Relaxed structures from a DFT study of an O vacancy near the interface of Al2O3 on GaN(0001)

They can include metastable forms and reference structures, such as a clean host or a free molecule. Learned potentials proposed many of the starting structures, and made any amorphous part.

A reaction's end (Al52Ga75H5N75O78, charge +1), relaxed in HSE06:
285
Lattice="11.4785 0 0 -0.4415 11.47 0 -0.3313 -0.3754 23.6772" pbc="T T T"
N 0.793 10.105 0.021
N 8.754 2.465 0.142
N 2.537 4.007 0.063
N 10.969 4.792 0.142
N 7.88 5.506 0.052
N 6.539 0.182 0.229
N 0.334 1.696 0.198
N 4.752 6.279 0.162
N 6.964 8.559 0.155
N 3.905 9.382 0.175
N 1.691 7.073 0.25
N 10.055 7.837 0.294
N 9.153 10.889 0.299
Ga 5.153 1.486 0.657
Ga 2.152 2.204 0.703
Ga 7.366 3.749 0.691
Ga 2.542 10.64 0.734
Ga 10.487 3.018 0.797
Ga 4.314 4.486 0.751
Ga 1.241 5.254 0.808
Ga 9.59 6.012 0.821
Ga 6.561 6.756 0.776
Ga 3.487 7.588 0.817
Ga 0.351 8.37 0.834
Ga 5.67 9.837 0.826
Ga 10.966 11.345 0.805
Ga 8.299 0.735 0.866
Ga 8.688 9.081 0.895
N 5.182 1.451 2.646
N 2.114 2.211 2.667
N 10.507 2.981 2.736
N 7.396 3.736 2.677
N 4.309 4.498 2.705
N 1.236 5.271 2.743
N 6.533 6.793 2.731
N 2.542 10.634 2.695
N 10.955 11.382 2.742
N 8.288 0.699 2.785
N 9.618 6.022 2.762
N 3.441 7.573 2.75
N 0.359 8.341 2.765
N 8.725 9.095 2.812
N 5.649 9.863 2.758
Ga 3.433 0.944 3.341
Ga 5.638 3.221 3.331
Ga 6.505 0.193 3.366
Ga 0.358 1.703 3.366
Ga 8.728 2.491 3.377
Ga 2.553 3.983 3.363
Ga 10.95 4.758 3.396
Ga 7.843 5.508 3.365
Ga 4.764 6.282 3.358
Ga 1.678 7.054 3.394
Ga 10.064 7.811 3.396
Ga 6.956 8.575 3.408
Ga 3.87 9.367 3.37
Ga 0.799 10.121 3.403
Ga 9.181 10.889 3.403
N 6.515 0.187 5.313
N 3.425 0.94 5.297
N 0.35 1.696 5.319
N 8.739 2.475 5.328
N 5.641 3.227 5.288
N 2.541 3.986 5.317
N 10.946 4.753 5.344
N 7.848 5.521 5.313
N 4.758 6.293 5.309
N 1.666 7.046 5.34
N 10.065 7.812 5.341
N 6.965 8.592 5.347
N 3.866 9.361 5.319
N 0.786 10.11 5.344
N 9.185 10.885 5.347
Ga 5.185 1.452 5.949
Ga 7.404 3.741 5.949
Ga 4.315 4.503 5.925
Ga 6.528 6.798 5.949
Ga 11.392 -0.081 5.992
Ga 8.286 0.685 5.959
Ga 2.106 2.204 5.974
Ga 10.51 2.966 5.978
Ga 1.228 5.264 5.987
Ga 9.611 6.027 5.964
Ga 3.433 7.572 5.952
Ga 0.347 8.325 5.986
Ga 8.745 9.095 5.972
Ga 5.633 9.875 5.958
Ga 2.546 10.634 5.973
N -0.075 -0.094 7.948
N 8.29 0.672 7.911
N 5.173 1.453 7.896
N 2.096 2.201 7.934
N 10.517 2.952 7.937
N 7.408 3.741 7.896
N 4.31 4.513 7.868
N 9.605 6.022 7.912
N 6.536 6.814 7.893
N 3.426 7.576 7.902
N 0.348 8.315 7.938
N 8.763 9.092 7.921
N 5.629 9.884 7.905
N 2.534 10.632 7.921
N 1.217 5.261 7.957
Ga 8.732 2.456 8.53
Ga 5.63 3.237 8.503
Ga 2.569 3.979 8.54
Ga 7.84 5.528 8.547
Ga 4.765 6.299 8.488
Ga 6.975 8.617 8.506
Ga 3.862 9.367 8.539
Ga 6.51 0.205 8.552
Ga 3.421 0.934 8.582
Ga 0.348 1.672 8.623
Ga 10.903 4.749 8.568
Ga 1.676 7.057 8.57
Ga 10.065 7.79 8.575
Ga 0.793 10.085 8.605
Ga 9.19 10.882 8.568
N 5.624 3.259 10.43
N 4.776 6.315 10.415
N 6.986 8.665 10.44
N 6.486 0.249 10.504
N 3.395 0.931 10.541
N 8.731 2.461 10.467
N 2.593 3.976 10.503
N 10.871 4.744 10.543
N 7.809 5.533 10.508
N 10.069 7.754 10.531
N 3.85 9.379 10.485
N 9.211 10.888 10.518
N 0.341 1.639 10.623
N 1.694 7.028 10.557
N 0.807 10.02 10.572
Ga 7.384 3.722 11.045
Ga 1.216 5.215 10.994
Ga 10.465 2.931 11.127
Ga 4.367 4.554 11.074
Ga 6.509 6.869 11.053
Ga 3.486 7.586 11.078
Ga 8.77 9.108 11.072
Ga 5.633 9.921 11.051
Ga 8.28 0.68 11.158
Ga 5.146 1.524 11.163
Ga 2.117 2.218 11.202
Ga 9.53 6.018 11.246
Ga 0.339 8.238 11.239
Ga 2.538 10.622 11.208
Ga -0.514 11.271 11.269
H 8.34 0.672 12.703
O 1.077 5.019 12.827
O 6.58 7.374 12.824
O 4.809 1.924 12.939
O 7.298 3.381 12.874
O 4.713 4.75 12.942
O 3.875 7.503 12.883
O 9.069 8.954 12.906
O 5.35 9.978 12.876
O 1.829 2.465 13.052
O 10.368 3.002 13.067
O 9.017 6.118 13.112
O -0.247 10.687 13.061
O 2.564 10.868 13.114
O 0.223 7.854 13.163
Al 8.14 7.661 13.639
Al 5.584 3.296 13.747
Al 0.481 3.577 13.774
Al 5.298 8.358 13.792
Al 8.701 2.888 13.871
Al 4.005 6.072 13.913
Al 0.82 6.365 13.922
Al 4.185 10.856 13.924
Al 10.567 9.206 14.023
Al 1.106 11.168 14.274
Al 2.801 2.427 14.549
O 8.625 1.334 14.783
O -0.315 5.23 14.812
O 2.407 6.189 14.76
Al 9.326 5.706 14.871
O 6.967 8.592 14.851
O 5.454 0.47 15.032
O 0.338 0.842 15.043
O 4.254 9.393 14.964
O 4.113 3.539 15.059
O 5.078 6.842 15.05
O 9.637 7.587 15.069
O 6.645 2.969 15.223
O 8.975 3.994 15.181
O 0.691 9.68 15.231
O 9.424 10.221 15.196
Al 10.106 0.477 15.324
O 2.94 0.806 15.303
O 1.308 3.173 15.376
Al 6.963 1.169 15.583
O 7.531 5.921 15.677
Al 7.938 9.633 15.928
Al 6.488 7.295 16.108
Al 7.467 4.195 16.297
Al 4.423 0.85 16.531
Al 2.399 6.449 16.514
O 7.214 11.083 16.545
Al 0.677 1.848 16.598
Al -0.177 4.953 16.603
Al 4.051 9.125 16.648
Al 4.338 3.922 16.78
O 2.543 8.192 16.825
O 10.362 1.207 16.92
Al 9.621 7.572 16.918
Al 0.982 9.146 16.87
O 9.736 5.797 16.973
O 0.762 6.325 16.973
O 8.001 8.284 17.083
O 6.099 1.438 17.203
O 5.324 8.037 17.342
O 3.767 2.364 17.435
O 5.932 4.492 17.391
O 3.262 5.221 17.441
O 10.781 8.835 17.404
O 3.958 10.726 17.447
O -0.108 3.414 17.503
O 8.53 3.765 17.768
Al 9.637 2.423 17.99
H 11.037 -0.07 18.053
Al 7.118 0.378 18.058
O 1.548 9.874 18.453
O 8.485 1.175 18.742
Al 9.085 5.317 18.677
Al 1.585 0.077 19.038
O 9.707 7.232 19.029
O -0.702 11.066 18.97
Al 5.074 7.684 19.065
Al 10.166 9.093 19.079
Al 3.501 2.404 19.208
Al 5.948 4.681 19.203
O 5.898 10.805 19.246
O 2.152 3.654 19.341
Al 4.073 10.64 19.329
Al 0.312 3.445 19.413
O 10.737 4.948 19.416
Al 2.925 5.344 19.361
O 4.67 6.015 19.433
O 3.734 8.809 19.402
O 3.368 0.617 19.517
O 10.58 2.142 19.528
O 1.679 6.666 19.486
O 8.714 10.111 19.454
Al 1.927 8.476 19.641
Al 9.779 0.51 19.729
O 7.583 5.215 19.706
O 4.952 3.297 19.753
Al -0.173 6.647 19.811
O 6.496 8.117 19.939
Al 7.095 9.712 19.893
O 0.095 8.537 20.059
O 1.483 -0.26 21.02
O 0.54 3.639 21.308
O 3.069 5.128 21.284
O 3.914 10.64 21.276
O 9.335 0.621 21.45
O 6.776 2.084 21.387
O 3.385 2.282 21.424
O 10.786 6.315 21.546
O 2.02 8.686 21.456
Al 3.088 0.45 21.642
Al 5.324 2.979 21.625
O 8.987 3.866 21.599
O 5.846 4.814 21.565
Al 7.634 5.152 21.679
O 8.026 6.941 21.729
O 4.821 7.664 21.735
O 10.024 9.263 21.748
O 7.217 9.776 21.656
Al 0.459 9.607 21.75
Al 8.377 2.152 21.95
Al 2.24 3.654 21.859
Al 6.626 8.077 21.904
Al 10.623 4.527 21.951
Al 4.488 5.912 21.979
Al 3.648 9.021 22.001
Al 9.638 7.524 22.151
Al 8.753 10.46 22.169
H 6.261 -0.223 22.889
H -0.028 1.303 22.857
H 1.354 6.723 22.91
N 3.074 0.527 23.609
N 5.26 2.877 23.641
